Relaxed structures: amorphous Al0.7Er0.3O1.5 on 4H-SiC

The learned potential PET-MAD made the insulator by melting and quenching. DFT then relaxed each cell, the stacks only partly.

A periodic stack with two interfaces, and hydrogen caps where the channel is cut (Al31C120Er13H24O78Si120), relaxed in r2SCAN:
386
Lattice="9.2284 5.328 0 -9.2284 5.328 0 0 0 46.1793" pbc="T T T"
Si -1.528 2.627 0.037
Si 3.089 5.265 0.002
Si 1.562 7.942 0.009
Si -4.586 7.952 0.015
Si 4.637 7.976 0.032
Si -0.016 10.634 0.037
Si -3.091 5.298 0.065
C 0.018 1.769 0.616
C -4.656 4.427 0.581
C -1.546 4.409 0.639
C 1.531 4.412 0.558
C 4.62 4.399 0.65
C -6.149 7.085 0.599
C -3.025 7.083 0.593
C 0.019 7.052 0.609
C 3.114 7.064 0.599
C 6.16 7.077 0.632
C -1.557 9.736 0.587
C 1.531 9.731 0.632
Si 0.008 1.78 2.508
Si 3.071 1.773 2.493
Si -4.629 4.436 2.505
Si -1.534 4.437 2.516
Si 1.536 4.433 2.483
Si 4.615 4.432 2.517
Si -3.059 7.103 2.504
Si 0 7.091 2.497
Si 3.086 7.096 2.511
Si 6.154 7.097 2.521
Si -1.545 9.757 2.498
Si 1.539 9.762 2.506
C -1.538 0.888 3.142
C 1.538 0.888 3.142
C -6.152 3.552 3.142
C -3.076 3.552 3.142
C 0 3.552 3.142
C 3.076 3.552 3.142
C 6.152 3.552 3.142
C -4.614 6.216 3.142
C -1.538 6.216 3.142
C 1.538 6.216 3.142
C 4.614 6.216 3.142
C 0 8.88 3.142
Si -1.538 0.888 5.036
Si 1.538 0.888 5.036
Si -6.152 3.552 5.036
Si -3.076 3.552 5.036
Si 0 3.552 5.036
Si 3.076 3.552 5.036
Si 6.152 3.552 5.036
Si -4.614 6.216 5.036
Si -1.538 6.216 5.036
Si 1.538 6.216 5.036
Si 4.614 6.216 5.036
Si 0 8.88 5.036
C -3.076 1.776 5.666
C 0 1.776 5.666
C 3.076 1.776 5.666
C -7.69 4.44 5.666
C -4.614 4.44 5.666
C -1.538 4.44 5.666
C 1.538 4.44 5.666
C 4.614 4.44 5.666
C 7.69 4.44 5.666
C -3.076 7.104 5.666
C 0 7.104 5.666
C 3.076 7.104 5.666
Si -3.076 1.776 7.554
Si 0 1.776 7.554
Si 3.076 1.776 7.554
Si -7.69 4.44 7.554
Si -4.614 4.44 7.554
Si -1.538 4.44 7.554
Si 1.538 4.44 7.554
Si 4.614 4.44 7.554
Si 7.69 4.44 7.554
Si -3.076 7.104 7.554
Si 0 7.104 7.554
Si 3.076 7.104 7.554
C 0 0 8.178
C -4.614 2.664 8.178
C -1.538 2.664 8.178
C 1.538 2.664 8.178
C 4.614 2.664 8.178
C -6.152 5.328 8.178
C -3.076 5.328 8.178
C 0 5.328 8.178
C 3.076 5.328 8.178
C 6.152 5.328 8.178
C -1.538 7.992 8.178
C 1.538 7.992 8.178
Si 0 0 10.071
Si -4.614 2.664 10.071
Si -1.538 2.664 10.071
Si 1.538 2.664 10.071
Si 4.614 2.664 10.071
Si -6.152 5.328 10.071
Si -3.076 5.328 10.071
Si 0 5.328 10.071
Si 3.076 5.328 10.071
Si 6.152 5.328 10.071
Si -1.538 7.992 10.071
Si 1.538 7.992 10.071
C -3.076 1.776 10.702
C 0 1.776 10.702
C 3.076 1.776 10.702
C -7.69 4.44 10.702
C -4.614 4.44 10.702
C -1.538 4.44 10.702
C 1.538 4.44 10.702
C 4.614 4.44 10.702
C 7.69 4.44 10.702
C -3.076 7.104 10.702
C 0 7.104 10.702
C 3.076 7.104 10.702
H -3.076 1.776 11.772
H 0 1.776 11.772
H 3.076 1.776 11.772
H -7.69 4.44 11.772
H -4.614 4.44 11.772
H -1.538 4.44 11.772
H 1.538 4.44 11.772
H 4.614 4.44 11.772
H 7.69 4.44 11.772
H -3.076 7.104 11.772
H 0 7.104 11.772
H 3.076 7.104 11.772
H -3.076 1.776 15.632
H 0 1.776 15.632
H 3.076 1.776 15.632
H -7.69 4.44 15.632
H -4.614 4.44 15.632
H -1.538 4.44 15.632
H 1.538 4.44 15.632
H 4.614 4.44 15.632
H 7.69 4.44 15.632
H -3.076 7.104 15.632
H 0 7.104 15.632
H 3.076 7.104 15.632
C -3.076 1.776 16.702
C 0 1.776 16.702
C 3.076 1.776 16.702
C -7.69 4.44 16.702
C -4.614 4.44 16.702
C -1.538 4.44 16.702
C 1.538 4.44 16.702
C 4.614 4.44 16.702
C 7.69 4.44 16.702
C -3.076 7.104 16.702
C 0 7.104 16.702
C 3.076 7.104 16.702
Si 0 0 17.333
Si -4.614 2.664 17.333
Si -1.538 2.664 17.333
Si 1.538 2.664 17.333
Si 4.614 2.664 17.333
Si -6.152 5.328 17.333
Si -3.076 5.328 17.333
Si 0 5.328 17.333
Si 3.076 5.328 17.333
Si 6.152 5.328 17.333
Si -1.538 7.992 17.333
Si 1.538 7.992 17.333
C 0 0 19.227
C -4.614 2.664 19.227
C -1.538 2.664 19.227
C 1.538 2.664 19.227
C 4.614 2.664 19.227
C -6.152 5.328 19.227
C -3.076 5.328 19.227
C 0 5.328 19.227
C 3.076 5.328 19.227
C 6.152 5.328 19.227
C -1.538 7.992 19.227
C 1.538 7.992 19.227
Si -3.076 1.776 19.85
Si 0 1.776 19.85
Si 3.076 1.776 19.85
Si -7.69 4.44 19.85
Si -4.614 4.44 19.85
Si -1.538 4.44 19.85
Si 1.538 4.44 19.85
Si 4.614 4.44 19.85
Si 7.69 4.44 19.85
Si -3.076 7.104 19.85
Si 0 7.104 19.85
Si 3.076 7.104 19.85
C -3.076 1.776 21.738
C 0 1.776 21.738
C 3.076 1.776 21.738
C -7.69 4.44 21.738
C -4.614 4.44 21.738
C -1.538 4.44 21.738
C 1.538 4.44 21.738
C 4.614 4.44 21.738
C 7.69 4.44 21.738
C -3.076 7.104 21.738
C 0 7.104 21.738
C 3.076 7.104 21.738
Si -1.538 0.888 22.369
Si 1.538 0.888 22.369
Si -6.152 3.552 22.369
Si -3.076 3.552 22.369
Si 0 3.552 22.369
Si 3.076 3.552 22.369
Si 6.152 3.552 22.369
Si -4.614 6.216 22.369
Si -1.538 6.216 22.369
Si 1.538 6.216 22.369
Si 4.614 6.216 22.369
Si 0 8.88 22.369
C -1.538 0.888 24.262
C 1.538 0.888 24.262
C -6.152 3.552 24.262
C -3.076 3.552 24.262
C 0 3.552 24.262
C 3.076 3.552 24.262
C 6.152 3.552 24.262
C -4.614 6.216 24.262
C -1.538 6.216 24.262
C 1.538 6.216 24.262
C 4.614 6.216 24.262
C 0 8.88 24.262
Si -3.063 1.776 24.902
Si -0.001 1.789 24.946
Si 3.069 1.783 24.887
Si -7.691 4.443 24.923
Si -4.624 4.437 24.86
Si -1.538 4.439 24.875
Si 1.537 4.437 24.925
Si 4.613 4.443 24.883
Si 7.693 4.442 24.902
Si -3.072 7.115 24.873
Si 0.001 7.107 24.895
Si 3.071 7.104 24.907
C -4.641 4.447 26.728
C -1.557 4.468 26.744
C -3.05 1.786 26.809
C 3.07 1.813 26.777
C 4.61 4.459 26.765
C 7.696 4.457 26.788
C -3.072 7.141 26.759
C 0.002 7.12 26.778
C 3.068 7.117 26.814
C -0.004 1.828 26.89
C -7.689 4.468 26.851
C 1.529 4.451 26.868
Si -3.111 5.36 27.272
Si -4.6 2.66 27.359
Si 4.625 2.682 27.35
Si -0.037 5.347 27.38
Si 6.159 5.33 27.38
Si -6.143 5.383 27.37
Si -1.526 8.017 27.425
Si -0.016 0.036 27.501
Si -1.557 2.744 27.519
Si 1.558 2.673 27.544
Si 3.081 5.349 27.452
Si 1.523 8.005 27.474
O -3.261 5.319 28.907
O 4.585 2.737 29.034
O -4.516 2.76 28.989
O 6.051 5.22 29.047
O -5.895 5.564 29.039
O -1.685 3.055 29.143
O 3.215 5.262 29.09
O -0.252 5.368 29.051
O 9.13 5.378 29.097
O 1.372 7.897 29.096
O -1.452 7.994 29.06
O 1.789 2.627 29.21
Al -4.726 4.356 29.75
Al 4.566 4.4 29.842
Al -1.928 4.708 29.933
Al -0.212 7.022 30.012
Al 3.248 1.877 30.064
Er 7.799 4.75 30.571
O -5.861 3.615 30.953
O -3.364 4.17 31.007
Er 5.772 7.286 31.012
Al 1.841 8.13 30.995
O 3.454 3.488 31.084
Er 1.441 4.393 31.096
O -1.442 6.061 31.054
O 1.266 6.435 31.056
O 0.042 8.537 31.116
O 5.354 5.049 31.373
O -1.458 1.432 31.539
O -5.711 6.332 31.637
O -0.464 3.998 32.449
Al 4.215 4.376 32.554
Er -4.814 4.519 32.676
Al -1.313 5.538 32.736
Al -0.541 2.229 32.855
O 2.735 5.236 32.867
Al -0.101 8.39 32.898
O -1.418 9.535 32.868
O 1.211 2.013 32.974
O 4.943 7.801 33.04
O 1.685 8.44 33.043
Al 2.892 1.687 33.189
O -2.867 5.431 33.564
O -0.329 6.761 33.637
O 4.041 3.012 33.746
O -1.638 1.625 34.215
Al 7.264 5.167 34.214
Er 1.913 6.608 34.203
O 5.412 5.149 34.336
O -5.711 5.776 34.397
Er -3.638 2.237 35.022
Al 4.269 4.081 35.202
Er -3.468 6.335 35.354
O -1.094 9.748 35.489
O 3.024 7.783 35.729
O 2.777 4.828 35.797
O -4.026 4.372 36.108
Er -6.226 4.519 36.177
O 4.906 2.96 36.386
O 0.24 3.321 36.931
O 5.249 6.561 36.904
Al 1.571 4.389 37.018
O -2.109 6.004 37.102
Al -0.571 9.97 37.081
O -8.082 5.089 37.278
O 0.977 6.057 37.342
Al -0.625 6.66 37.785
Er 3.246 6.817 37.824
O 7.888 6.032 37.916
O -5.797 6.5 37.898
O -0.928 8.435 37.888
Al 4.242 2.767 37.991
Al -0.546 2.343 38.097
Er -3.42 4.638 38.235
Al 6.229 6.632 38.342
O -5.533 3.613 38.379
O 2.764 3.869 38.387
O -2.183 2.923 38.57
Al -7.353 5.99 38.603
O 0.868 2.028 39.196
O -3.554 8.009 39.204
O 4.896 6.302 39.417
Al -1.649 8.331 39.539
O -0.778 6.641 39.612
Al 1.913 3.308 39.978
O 2.251 6.534 40.033
Al -5.702 4.172 40.138
O -7.297 5.003 40.069
O -4.423 5.437 40.075
O -0.954 9.627 40.429
Al -4.377 7.116 40.573
Al 0.642 6.148 40.715
Al 3.88 6.663 40.83
O 3.297 2.648 40.853
O 0.881 4.352 40.968
Al 0.44 10.392 41.164
O 3.988 8.322 41.275
O -3.544 7.51 42.022
O 0.621 1.283 42.137
O 4.292 5.629 42.2
O -0.023 6.864 42.194
O -2.066 4.169 42.439
O 0.981 9.48 42.555
Er -0.044 3.374 43.031
Er 3.976 3.471 42.965
Er -2.048 6.332 43.087
Al 0.375 8.092 43.441
Al -7.941 5.683 43.583
Al -2.979 3.572 43.803
Al 4.557 6.216 43.834
O -4.409 2.587 44.435
O 1.536 2.601 44.409
O -1.217 7.91 44.434
O -1.622 2.681 44.548
O -0.169 5.132 44.451
O 3.242 5.237 44.522
O -6.431 5.411 44.466
O 5.932 5.388 44.52
O -3.157 5.153 44.59
O 9.177 5.343 44.616
O 1.619 7.821 44.582
O -4.486 7.894 44.587
Si 1.56 2.636 46.089
Si -6.217 5.328 46.087
Si -0.022 5.275 46.082
Si 6.131 5.293 46.145
Si -1.462 7.969 46.116
